Relaxed crystal structures

Ca11(CN2)2N6 (P42/mnm), relaxed in r2SCAN:
{"group": "P4_2/mnm", "cell": {"a": 14.449, "c": 3.594}, "sites": [["Ca", "2a", 0, 0, 0], ["Ca", "4f", 0.1671, 0.1671, 0], ["Ca", "8i", 0.1188, 0.6072, 0], ["Ca", "8i", 0.2953, 0.4801, 0], ["C", "4g", 0.1838, 0.8162, 0], ["N", "4g", 0.1234, 0.8766, 0], ["N", "4g", 0.2438, 0.7562, 0], ["N", "4g", 0.4103, 0.5897, 0], ["N", "8i", 0.0283, 0.3109, 0]]}

Zn2GeTe4 (I-42m), relaxed in r2SCAN:
{"group": "I-42m", "cell": {"a": 6.12, "c": 11.585}, "sites": [["Zn", "4d", 0, 0.5, 0.25], ["Ge", "2a", 0, 0, 0], ["Te", "8i", 0.2429, 0.2429, 0.382]]}

Zn2GeTe4 (I-4), relaxed in r2SCAN:
{"group": "I-4", "cell": {"a": 5.951, "c": 11.982}, "sites": [["Ge", "2a", 0, 0, 0], ["Zn", "2b", 0, 0, 0.5], ["Zn", "2c", 0, 0.5, 0.25], ["Te", "8g", 0.2374, 0.2718, 0.6335]]}
